Relaxed crystal structures

Th2Rh6Be (Fm-3m), relaxed in r2SCAN:
{"group": "Fm-3m", "cell": {"a": 8.381}, "sites": [["Th", "8c", 0.25, 0.25, 0.25], ["Rh", "24e", 0.2618, 0, 0], ["Be", "4a", 0, 0, 0]]}

ThRh2In2 (Cmc21), relaxed in r2SCAN:
{"group": "Cmc2_1", "cell": {"a": 3.744, "b": 13.057, "c": 8.678}, "sites": [["Th", "4a", 0, 0.0864, 0], ["Rh", "4a", 0, 0.2917, 0.3513], ["Rh", "4a", 0, 0.4746, 0.1614], ["In", "4a", 0, 0.183, 0.6214], ["In", "4a", 0, 0.3684, 0.8582]]}

Th2Rh2Pb (P4/mbm), relaxed in r2SCAN:
{"group": "P4/mbm", "cell": {"a": 7.877, "c": 3.757}, "sites": [["Th", "4g", 0.1714, 0.6714, 0], ["Rh", "4h", 0.3685, 0.8685, 0.5], ["Pb", "2b", 0, 0, 0.5]]}

ThRh2Cu (P4/mmm), relaxed in r2SCAN:
{"group": "P4/mmm", "cell": {"a": 4.204, "c": 3.843}, "sites": [["Th", "1a", 0, 0, 0], ["Rh", "2e", 0, 0.5, 0.5], ["Cu", "1c", 0.5, 0.5, 0]]}

Th4Rh12Ga (Im-3m), relaxed in r2SCAN:
{"group": "Im-3m", "cell": {"a": 8.397}, "sites": [["Th", "8c", 0.25, 0.25, 0.25], ["Rh", "12d", 0.25, 0, 0.5], ["Rh", "12e", 0.2862, 0, 0], ["Ga", "2a", 0, 0, 0]]}

ThRh2Au (P4/mmm), relaxed in r2SCAN:
{"group": "P4/mmm", "cell": {"a": 4.323, "c": 3.91}, "sites": [["Th", "1a", 0, 0, 0], ["Rh", "2e", 0, 0.5, 0.5], ["Au", "1c", 0.5, 0.5, 0]]}
